Relaxed structures: Fm-3m Ca(110) on Imma Ca3GeO(121)

3 cells of Ca(110) on 1 of Ca3GeO(121), with [1-1-2] along [1-11]; the film is strained by −2.1% and −2.4% in the plane and +1.0% along its normal. The learned potential PET-MAD placed the film on the substrate, for up to three pairs of terminations. DFT then relaxed up to 6 Å on each side of the interface, with the rest of the substrate held and the rest of the film rigid, and the same atoms of each slab alone.

The interface (Ca60Ge14O14), relaxed in r2SCAN+rVV10:
88
Lattice="6.6461 0 0 -0.0313 9.4113 0 0 0 48" pbc="T T F"
Ca 2.297 4.643 7.149
Ca 4.377 9.365 7.148
O 0.316 4.644 8.341
Ca 6.579 6.981 8.295
O 6.353 9.334 8.335
Ca 0.107 2.274 8.374
Ge 3.337 2.275 8.501
Ge 3.364 6.976 8.522
Ca 4.92 4.598 9.773
Ca 1.767 9.238 9.772
Ca 1.558 4.779 10.258
Ca 5.13 9.374 10.264
Ca 3.22 2.295 11.583
Ge 0.037 2.292 11.68
O 3.377 4.636 11.705
Ge 0.017 7.008 11.684
O 3.302 9.364 11.705
Ca 3.469 7.001 11.774
Ca 5.152 4.454 13.191
Ca 1.525 9.361 13.188
Ca 4.88 0.153 13.476
Ca 1.83 4.657 13.479
Ca 6.513 7.014 14.85
Ge 3.346 2.315 14.999
O 0.019 4.662 14.995
Ge 3.339 7.008 14.991
O 0.004 9.367 14.995
Ca 0.172 2.309 15.14
Ca 4.855 4.667 16.511
Ca 1.804 9.17 16.514
Ca 1.533 4.869 16.799
Ca 5.129 9.373 16.802
Ca 3.197 2.319 18.173
Ge 0.023 2.313 18.314
O 3.334 4.673 18.318
Ge -0.002 7.032 18.322
O 3.318 9.378 18.318
Ca 3.471 7.026 18.463
Ca 5.134 4.476 19.837
Ca 1.507 9.383 19.834
Ca 4.863 0.175 20.122
Ca 1.813 4.679 20.125
Ca 6.495 7.036 21.496
Ge 3.328 2.337 21.645
O 0.002 4.684 21.641
Ge 3.321 7.03 21.637
O -0.014 9.389 21.641
Ca 0.154 2.331 21.786
Ca 4.837 4.689 23.157
Ca 1.787 9.192 23.16
Ca 1.515 4.891 23.445
Ca 5.111 9.395 23.448
Ca 3.234 2.344 24.926
Ge 0 2.354 24.911
O 3.324 4.742 24.959
Ge -0.02 7.057 24.959
Ca 3.429 7.051 24.973
O 3.301 9.359 24.959
Ca 5.176 4.746 26.41
Ca 1.456 9.264 26.414
Ca 1.835 4.834 26.868
Ca 4.791 9.367 26.874
Ca 0.059 2.353 27.913
Ge 3.317 2.36 28.053
O 0.06 0.05 28.333
O 6.603 4.657 28.331
Ge 3.321 7.069 28.301
Ca 6.601 7.061 28.641
Ca 2.013 0.215 29.577
Ca 4.65 4.466 29.572
Ca 5.399 0.653 30.509
Ca 1.267 4.089 30.515
Ca 3.337 7.064 31.37
Ca 0.016 7.094 32.93
Ca 2.115 0.908 33.111
Ca 4.605 3.863 33.12
Ca 5.524 0.766 35.006
Ca 1.205 4.019 35.001
Ca 3.344 7.102 35.106
Ca 2.26 0.826 37.014
Ca 4.465 3.963 37.014
Ca 0.024 7.1 37.014
Ca 5.582 0.819 38.958
Ca 1.141 3.956 38.958
Ca 3.346 7.093 38.958
Ca 2.262 0.818 40.899
Ca 4.467 3.955 40.899
Ca 0.026 7.093 40.899

The strained slab of Fm-3m Ca(110) alone (Ca18), relaxed in r2SCAN+rVV10:
18
Lattice="6.6461 0 0 -0.0313 9.4113 0 0 0 23.04" pbc="T T F"
Ca 5.595 0.828 6.651
Ca 1.153 3.965 6.651
Ca 3.358 7.103 6.651
Ca 2.266 0.828 8.58
Ca 4.471 3.965 8.58
Ca 0.03 7.102 8.58
Ca 5.585 0.829 10.506
Ca 1.143 3.966 10.506
Ca 3.349 7.103 10.506
Ca 2.257 0.829 12.504
Ca 4.462 3.966 12.504
Ca 0.021 7.103 12.504
Ca 5.58 0.822 14.448
Ca 1.138 3.959 14.448
Ca 3.343 7.096 14.448
Ca 2.259 0.821 16.389
Ca 4.464 3.958 16.389
Ca 0.023 7.096 16.389

The interface (Ca60Ge14O14), relaxed in r2SCAN+rVV10:
88
Lattice="6.6461 0 0 -0.0313 9.4113 0 0 0 48" pbc="T T F"
Ca 4.326 4.63 7.091
Ca 2.362 9.367 7.097
Ca 6.579 7.018 8.2
Ca 0.116 2.31 8.311
O 6.334 4.663 8.261
O 0.344 9.347 8.267
Ge 3.347 2.308 8.518
Ge 3.367 7.012 8.527
Ca 1.698 4.777 9.901
Ca 4.995 9.402 9.909
Ca 5.053 4.633 10.12
Ca 1.639 9.182 10.115
Ca 3.207 2.303 11.592
Ge 0.026 2.267 11.665
O 3.351 4.644 11.712
Ge 0.028 6.973 11.673
O 3.327 9.364 11.715
Ca 3.479 7.009 11.802
Ca 5.152 4.454 13.197
Ca 1.525 9.361 13.194
Ca 4.88 0.153 13.482
Ca 1.83 4.657 13.485
Ca 6.513 7.014 14.855
Ge 3.346 2.315 15.005
O 0.019 4.662 15.001
Ge 3.339 7.008 14.996
O 0.004 9.367 15.001
Ca 0.172 2.309 15.146
Ca 4.855 4.667 16.517
Ca 1.804 9.17 16.52
Ca 1.533 4.869 16.805
Ca 5.129 9.373 16.808
Ca 3.197 2.319 18.179
Ge 0.023 2.313 18.319
O 3.334 4.673 18.324
Ge -0.002 7.032 18.328
O 3.318 9.378 18.324
Ca 3.471 7.026 18.469
Ca 5.134 4.476 19.843
Ca 1.507 9.383 19.84
Ca 4.863 0.175 20.128
Ca 1.813 4.679 20.131
Ca 6.495 7.036 21.502
O 0.002 4.684 21.647
Ge 3.321 7.03 21.642
O -0.014 9.389 21.647
Ge 3.328 2.337 21.651
Ca 0.154 2.331 21.792
Ca 4.837 4.689 23.163
Ca 1.787 9.192 23.166
Ca 1.515 4.891 23.451
Ca 5.111 9.395 23.454
Ca 3.222 2.334 24.751
Ge -0.01 7.077 24.911
O 3.367 0.016 24.968
Ge -0.003 2.366 24.974
O 3.283 4.663 24.969
Ca 3.409 7.042 25.103
Ca 5.07 0.259 26.582
Ca 1.574 4.503 26.578
Ca 1.746 0.115 26.757
Ca 4.899 4.48 26.764
Ca 6.594 7.046 27.87
Ge 3.314 7.044 28.101
Ge 3.313 2.334 28.332
O 0.043 4.735 28.375
O 6.57 9.358 28.373
Ca 0.034 2.336 28.781
Ca 1.977 4.973 29.659
Ca 4.639 9.136 29.658
Ca 5.353 5.324 30.466
Ca 1.268 8.751 30.462
Ca 3.322 2.34 31.406
Ca 0.002 2.332 32.969
Ca 2.058 5.566 33.174
Ca 4.559 8.51 33.168
Ca 5.467 5.409 35.057
Ca 1.15 8.667 35.057
Ca 3.326 2.33 35.152
Ca 0 2.329 37.061
Ca 2.205 5.466 37.061
Ca 4.41 8.603 37.061
Ca 3.322 2.323 39.005
Ca 5.527 5.46 39.005
Ca 1.086 8.597 39.005
Ca 0.002 2.322 40.946
Ca 2.207 5.459 40.946
Ca 4.412 8.596 40.946
